Relaxed surfaces of LaAgO2 (R-3m)

Miller indices refer to the conventional cell with roughly a = 3.9 Å, c = 18.1 Å. A slab's termination, or an adsorbate's site, needn't be the most stable one. Unless it was free, the lattice is the bulk crystal's, which may come from another functional.

A (01-12) slab (5 Ag, 5 La and 10 O atoms), relaxed in r2SCAN:
20
Lattice="3.82 0 0 0 6.5364 0 0 0 29.4726" pbc="T T F"
O 0 0.168 8.063
La 1.91 5.513 8.583
Ag 0 2.083 8.713
O 0 4.058 9.207
O 1.91 5.648 10.921
Ag 1.91 1.045 11.588
La 0 4.274 11.611
O 1.91 2.951 12.314
O 0 4.537 14.043
La 1.91 3.188 14.736
Ag 0 6.456 14.736
O 0 1.838 15.429
O 1.91 3.425 17.158
La 0 2.101 17.861
Ag 1.91 5.33 17.885
O 1.91 0.728 18.551
O 0 2.317 20.265
Ag 0 4.293 20.76
La 1.91 0.863 20.89
O 0 6.208 21.409
